Relaxed crystal structures

Ta3W6As (P4/mmm), relaxed in r2SCAN:
{"group": "P4/mmm", "cell": {"a": 3.259, "c": 15.41}, "sites": [["As", "1a", 0, 0, 0], ["Ta", "2h", 0.5, 0.5, 0.0952], ["W", "2g", 0, 0, 0.1962], ["W", "2h", 0.5, 0.5, 0.2964], ["W", "2g", 0, 0, 0.3956], ["Ta", "1d", 0.5, 0.5, 0.5]]}

TaW3As (P4/nmm), no spin, relaxed in r2SCAN:
{"group": "P4/nmm", "origin": 2, "cell": {"a": 3.251, "c": 15.559}, "sites": [["Ta", "2c", 0.25, 0.25, 0.145], ["W", "2c", 0.25, 0.25, 0.3491], ["W", "2c", 0.25, 0.25, 0.5493], ["W", "2c", 0.25, 0.25, 0.7478], ["As", "2c", 0.25, 0.25, 0.932]]}

Ta2VW6As (P4/nmm), relaxed in r2SCAN:
{"group": "P4/nmm", "origin": 2, "cell": {"a": 3.191, "c": 31.586}, "sites": [["As", "2c", 0.25, 0.25, 0.9657], ["V", "2c", 0.25, 0.25, 0.07], ["W", "2c", 0.25, 0.25, 0.8807], ["W", "2c", 0.25, 0.25, 0.1687], ["W", "2c", 0.25, 0.25, 0.7821], ["Ta", "2c", 0.25, 0.25, 0.2701], ["W", "2c", 0.25, 0.25, 0.6776], ["W", "2c", 0.25, 0.25, 0.371], ["Ta", "2c", 0.25, 0.25, 0.5766], ["W", "2c", 0.25, 0.25, 0.4757]]}

Re6Al3As (P4/nmm), relaxed in r2SCAN:
{"group": "P4/nmm", "origin": 2, "cell": {"a": 3.002, "c": 32.982}, "sites": [["As", "2c", 0.25, 0.25, 0.9524], ["Re", "2c", 0.25, 0.25, 0.0909], ["Al", "2c", 0.25, 0.25, 0.8605], ["Re", "2c", 0.25, 0.25, 0.1889], ["Re", "2c", 0.25, 0.25, 0.7646], ["Al", "2c", 0.25, 0.25, 0.2841], ["Re", "2c", 0.25, 0.25, 0.6671], ["Re", "2c", 0.25, 0.25, 0.3793], ["Al", "2c", 0.25, 0.25, 0.5719], ["Re", "2c", 0.25, 0.25, 0.4768]]}

Ta3W5MoAs (P4/nmm), relaxed in r2SCAN:
{"group": "P4/nmm", "origin": 2, "cell": {"a": 3.22, "c": 31.704}, "sites": [["As", "2c", 0.25, 0.25, 0.9688], ["Mo", "2c", 0.25, 0.25, 0.0673], ["Ta", "2c", 0.25, 0.25, 0.8788], ["W", "2c", 0.25, 0.25, 0.1721], ["W", "2c", 0.25, 0.25, 0.7798], ["Ta", "2c", 0.25, 0.25, 0.2724], ["W", "2c", 0.25, 0.25, 0.6759], ["W", "2c", 0.25, 0.25, 0.3723], ["Ta", "2c", 0.25, 0.25, 0.5759], ["W", "2c", 0.25, 0.25, 0.4759]]}

AuTa5AsN3 (P3m1), relaxed in r2SCAN:
{"group": "P3m1", "cell": {"a": 3.014, "c": 16.899}, "sites": [["As", "1b", "1/3", "2/3", 0], ["Ta", "1a", 0, 0, 0.1156], ["N", "1c", "2/3", "1/3", 0.1967], ["Ta", "1b", "1/3", "2/3", 0.2755], ["Au", "1a", 0, 0, 0.4135], ["Ta", "1b", "1/3", "2/3", 0.5519], ["N", "1c", "2/3", "1/3", 0.6371], ["Ta", "1b", "1/3", "2/3", 0.7203], ["N", "1c", "2/3", "1/3", 0.8004], ["Ta", "1a", 0, 0, 0.8848]]}

AuTa5AsN3 (P3m1), no spin, relaxed in r2SCAN:
{"group": "P3m1", "cell": {"a": 2.987, "c": 17.26}, "sites": [["As", "1b", "1/3", "2/3", 0], ["Ta", "1a", 0, 0, 0.1134], ["N", "1c", "2/3", "1/3", 0.1982], ["Ta", "1a", 0, 0, 0.2797], ["Au", "1b", "1/3", "2/3", 0.4163], ["Ta", "1a", 0, 0, 0.5535], ["N", "1c", "2/3", "1/3", 0.6378], ["Ta", "1a", 0, 0, 0.7198], ["N", "1c", "2/3", "1/3", 0.8009], ["Ta", "1a", 0, 0, 0.8868]]}

Ta3W6As (P4/nmm), relaxed in r2SCAN:
{"group": "P4/nmm", "origin": 2, "cell": {"a": 3.231, "c": 31.746}, "sites": [["As", "2c", 0.25, 0.25, 0.9656], ["Ta", "2c", 0.25, 0.25, 0.072], ["Ta", "2c", 0.25, 0.25, 0.8731], ["W", "2c", 0.25, 0.25, 0.177], ["W", "2c", 0.25, 0.25, 0.7744], ["W", "2c", 0.25, 0.25, 0.2757], ["W", "2c", 0.25, 0.25, 0.6759], ["Ta", "2c", 0.25, 0.25, 0.3754], ["W", "2c", 0.25, 0.25, 0.5733], ["W", "2c", 0.25, 0.25, 0.4749]]}

Ta2VW6As (P4/nmm), no spin, relaxed in r2SCAN:
{"group": "P4/nmm", "origin": 2, "cell": {"a": 3.194, "c": 31.776}, "sites": [["As", "2c", 0.25, 0.25, 0.9626], ["V", "2c", 0.25, 0.25, 0.0718], ["Ta", "2c", 0.25, 0.25, 0.8765], ["W", "2c", 0.25, 0.25, 0.1749], ["W", "2c", 0.25, 0.25, 0.7767], ["Ta", "2c", 0.25, 0.25, 0.2755], ["W", "2c", 0.25, 0.25, 0.6729], ["W", "2c", 0.25, 0.25, 0.3758], ["W", "2c", 0.25, 0.25, 0.574], ["W", "2c", 0.25, 0.25, 0.475]]}

Ta3W4Mo2As (P4/nmm), relaxed in r2SCAN:
{"group": "P4/nmm", "origin": 2, "cell": {"a": 3.219, "c": 31.678}, "sites": [["As", "2c", 0.25, 0.25, 0.9684], ["Mo", "2c", 0.25, 0.25, 0.0678], ["Ta", "2c", 0.25, 0.25, 0.8784], ["W", "2c", 0.25, 0.25, 0.1726], ["W", "2c", 0.25, 0.25, 0.7796], ["Ta", "2c", 0.25, 0.25, 0.2736], ["Mo", "2c", 0.25, 0.25, 0.6762], ["Ta", "2c", 0.25, 0.25, 0.3741], ["W", "2c", 0.25, 0.25, 0.5734], ["W", "2c", 0.25, 0.25, 0.4747]]}
